Relaxed surfaces of HfSr2S3 (P63/mmc)

Miller indices refer to the conventional cell with roughly a = 3.9 Å, c = 21.5 Å. A slab's termination, or an adsorbate's site, needn't be the most stable one. Unless it was free, the lattice is the bulk crystal's, which may come from another functional.

A (10-10) slab (8 Hf, 24 S and 16 Sr atoms), relaxed in r2SCAN+rVV10:
48
Lattice="3.865 0 0 0 20.805 0 0 0 32.136" pbc="T T F"
Hf 0 15.604 8.45
S 1.933 14.003 8.899
S 1.933 17.204 8.899
Sr 0 12.106 9.778
Sr 0 19.101 9.778
S 1.933 0.188 10.774
S 1.933 10.214 10.774
Hf 1.933 15.604 11.112
Sr 0 1.941 12.086
Sr 0 8.461 12.086
S 0 14.042 12.125
S 0 17.166 12.125
Sr 1.933 12.125 13.113
Sr 1.933 19.082 13.113
S 1.933 3.684 13.478
S 1.933 6.719 13.478
S 0 0.084 14.301
S 0 10.319 14.301
Hf 0 15.604 14.318
Hf 0 5.201 14.65
S 1.933 14.063 15.338
S 1.933 17.145 15.338
Sr 1.933 1.822 15.618
Sr 1.933 8.581 15.618
Sr 0 12.224 16.518
Sr 0 18.983 16.518
S 0 3.66 16.798
S 0 6.742 16.798
Hf 1.933 15.604 17.486
Hf 1.933 5.201 17.818
S 1.933 10.486 17.835
S 1.933 20.721 17.835
S 0 14.086 18.658
S 0 17.121 18.658
Sr 0 1.723 19.023
Sr 0 8.68 19.023
S 1.933 3.639 20.011
S 1.933 6.763 20.011
Sr 1.933 12.344 20.05
Sr 1.933 18.864 20.05
Hf 0 5.201 21.025
S 0 10.591 21.362
S 0 20.617 21.362
Sr 1.933 1.704 22.358
Sr 1.933 8.699 22.358
S 0 3.601 23.237
S 0 6.802 23.237
Hf 1.933 5.201 23.686

A (10-11) slab (8 Hf, 24 S and 16 Sr atoms), relaxed in r2SCAN+rVV10 with the first 24 atoms held:
48
Lattice="3.865 0 0 1.9325 21.0726 0 0 0 30.8406" pbc="T T F"
S 3.865 16.171 12.343
Hf 3.865 4.072 12.657
Sr 1.933 11.212 12.676
Sr 1.933 0.587 13.226
S 3.865 9.207 13.483
Sr 1.933 17.827 13.74
Sr 1.933 7.202 14.291
Hf 3.865 14.342 14.309
S 3.865 2.243 14.623
S 3.865 5.191 15.097
S 3.865 19.478 15.136
S 1.933 12.691 15.174
S 1.933 15.639 15.648
Hf 1.933 3.54 15.962
Sr 3.865 10.68 15.98
Sr 3.865 0.055 16.531
S 1.933 8.675 16.788
Sr 3.865 17.296 17.045
Sr 3.865 6.671 17.596
Hf 1.933 13.811 17.614
S 1.933 1.712 17.928
S 1.933 4.66 18.402
S 1.933 18.946 18.44
S 3.865 12.159 18.479
Hf 3.865 15.311 8.477
S 1.933 13.67 8.627
S 1.933 16.8 9.2
Sr 3.865 11.705 9.272
S 1.933 9.741 9.972
Sr 3.865 18.562 10.365
Sr 3.865 7.826 10.873
Hf 1.933 14.834 11.101
S 1.933 2.839 11.548
S 1.933 5.853 11.819
S 1.933 20.01 11.783
S 3.865 13.163 11.887
S 3.865 15.188 18.972
Hf 3.865 3.016 19.211
Sr 1.933 10.075 19.377
Sr 3.865 20.462 19.869
S 3.865 8.129 20.302
Sr 1.933 16.891 20.558
S 3.865 1.1 20.963
Sr 1.933 6.104 20.994
S 3.865 4.128 21.738
Hf 1.933 2.43 21.912
S 3.865 18.488 22.089
Sr 1.933 20.39 23.283

A (10-12) slab (8 Hf, 24 S and 16 Sr atoms), relaxed in r2SCAN+rVV10 with the first 18 atoms held:
48
Lattice="3.865 0 0 0 21.8555 0 0 0 28.2171" pbc="T T F"
Sr 0 8.93 12.02
S 1.933 13.883 12.442
S 1.933 6.827 12.515
S 0 17.754 12.515
S 1.933 21.626 12.589
Sr 0 4.723 13.011
S 1.933 2.613 13.504
Hf 0 0.85 14.109
Hf 1.933 11.778 14.109
Sr 0 15.309 14.073
Sr 1.933 19.175 14.144
S 0 10.015 14.713
Sr 1.933 7.905 15.207
S 0 12.857 15.628
S 0 5.801 15.702
S 1.933 16.729 15.702
S 0 20.601 15.775
Sr 1.933 3.698 16.197
Sr 0 16.927 7.42
S 0 12.022 8.313
Hf 1.933 13.706 8.39
Sr 1.933 9.973 8.73
S 1.933 18.534 8.869
S 0 7.906 9.125
S 0 14.9 9.523
S 0 0.805 9.7
Sr 1.933 5.856 9.728
S 0 3.747 10.388
Sr 0 20.007 10.512
Sr 1.933 16.434 10.878
Hf 1.933 1.829 11.016
Hf 0 12.754 10.985
S 1.933 10.994 11.525
S 0 1.634 16.692
Hf 0 10.799 17.201
Hf 1.933 21.729 17.232
Sr 0 18.049 17.339
Sr 1.933 14.477 17.705
S 1.933 8.881 17.829
Sr 0 6.772 18.489
S 1.933 11.823 18.517
S 1.933 19.584 18.694
S 1.933 4.722 19.092
S 0 15.95 19.348
Sr 0 2.655 19.487
Hf 0 20.777 19.827
S 1.933 0.607 19.904
Sr 1.933 17.556 20.797

A (21-30) slab (18 Hf, 54 S and 36 Sr atoms), relaxed in r2SCAN+rVV10:
108
Lattice="10.2259 0 0 0 20.805 0 0 0 28.0513" pbc="T T F"
Sr 4.542 12.298 8.256
S 2.213 14.031 8.261
S 2.213 17.176 8.261
Sr 4.542 18.909 8.256
Hf 0.262 15.604 8.486
S 6.621 0.16 8.587
S 6.621 10.242 8.587
Sr 8.67 2.033 9.326
Sr 8.67 8.37 9.326
S 8.802 13.972 9.407
S 8.802 17.235 9.407
Hf 6.875 15.604 9.517
Sr 0.727 12.143 9.672
Sr 0.727 19.064 9.672
S 2.97 10.428 9.885
S 2.97 20.78 9.885
S 0.595 3.674 10.075
S 0.595 6.728 10.075
Sr 5.054 1.941 10.326
Sr 5.054 8.462 10.326
Hf 2.85 15.604 10.327
S 5.085 14.06 10.61
S 5.085 17.147 10.61
Hf 2.435 5.201 10.842
Sr 7.243 12.049 10.812
Sr 7.243 19.158 10.812
S 9.481 0.096 11.339
S 7.328 3.655 11.277
S 7.328 6.747 11.277
S 9.481 10.306 11.339
Hf 9.576 15.604 11.543
Sr 1.569 1.74 11.84
Hf 9.465 5.201 11.823
Sr 1.569 8.662 11.84
S 1.456 14.041 11.921
S 1.456 17.167 11.921
Sr 3.631 12.156 12.198
Sr 3.631 19.051 12.198
S 3.73 3.66 12.45
S 3.73 6.743 12.45
S 5.806 0.115 12.615
S 5.806 10.288 12.615
Hf 5.864 15.604 12.716
Hf 5.952 5.201 12.983
S 8.009 14.037 13.053
S 8.009 17.17 13.053
Sr 8.075 1.782 13.291
Sr 8.075 8.621 13.291
Sr 10.179 12.194 13.542
Sr 10.179 19.013 13.542
S 0.031 3.638 13.758
S 0.031 6.764 13.758
S 2.191 0 14.026
S 2.191 10.403 14.026
Hf 2.203 15.604 13.966
Hf 2.18 5.201 14.085
S 4.352 14.041 14.294
S 4.352 17.167 14.294
Sr 4.429 1.792 14.509
Sr 4.429 8.611 14.509
Sr 6.534 12.184 14.76
Sr 6.534 19.023 14.76
S 6.599 3.635 14.999
S 6.599 6.768 14.999
Hf 8.657 15.604 15.068
Hf 8.745 5.201 15.335
S 8.802 10.517 15.436
S 8.802 20.69 15.436
S 0.652 14.062 15.601
S 0.652 17.145 15.601
Sr 0.752 1.754 15.853
Sr 0.752 8.649 15.853
S 2.927 3.638 16.131
S 2.927 6.764 16.131
Sr 2.814 12.143 16.211
Hf 5.143 15.604 16.228
Sr 2.814 19.065 16.211
Hf 5.032 5.201 16.509
S 5.127 10.499 16.712
S 5.127 20.709 16.712
S 7.28 14.058 16.775
S 7.28 17.15 16.775
Sr 7.366 1.647 17.24
Sr 7.366 8.756 17.24
Hf 1.947 15.604 17.209
S 9.524 3.658 17.441
S 9.524 6.745 17.441
Hf 1.533 5.201 17.725
Sr 9.554 12.343 17.725
Sr 9.554 18.864 17.725
S 3.788 14.077 17.976
S 3.788 17.131 17.976
S 1.413 0.025 18.167
S 1.413 10.377 18.167
Sr 3.656 1.741 18.379
Sr 3.656 8.662 18.379
Hf 7.733 5.201 18.534
S 5.806 3.57 18.644
S 5.806 6.833 18.644
Sr 5.939 12.435 18.726
Sr 5.939 18.772 18.726
S 7.987 10.563 19.464
S 7.987 20.645 19.464
Hf 4.121 5.201 19.565
Sr 10.066 1.896 19.795
S 2.17 3.629 19.79
S 2.17 6.774 19.79
Sr 10.066 8.507 19.795
